Relaxed surfaces of Nb14O17 (Cmmm)

Miller indices refer to the conventional cell with roughly a = 4.2 Å, b = 46.1 Å, c = 4.2 Å. A slab's termination, or an adsorbate's site, needn't be the most stable one. Unless it was free, the lattice is the bulk crystal's, which may come from another functional.

A (010) slab (Nb14O17), relaxed in r2SCAN:
31
Lattice="4.1579 0 0 0 4.1837 0 0 0 35.8042" pbc="T T F"
O 0 0 7.45
O 2.079 2.092 7.447
Nb 0 2.092 7.555
Nb 0 0 9.484
Nb 2.079 2.092 9.488
O 2.079 0 9.617
O 0 0 11.645
O 2.079 2.092 11.644
Nb 0 2.092 11.717
O 2.079 0 13.744
Nb 0 0 13.807
Nb 2.079 2.092 13.803
O 0 0 15.833
O 2.079 2.092 15.833
Nb 0 2.092 15.992
O 0 2.092 17.902
Nb 0 2.092 19.812
O 0 0 19.971
O 2.079 2.092 19.971
Nb 0 0 21.998
Nb 2.079 2.092 22.001
O 2.079 0 22.06
Nb 0 2.092 24.087
O 0 0 24.159
O 2.079 2.092 24.16
O 2.079 0 26.187
Nb 0 0 26.32
Nb 2.079 2.092 26.317
Nb 0 2.092 28.249
O 0 0 28.354
O 2.079 2.092 28.357
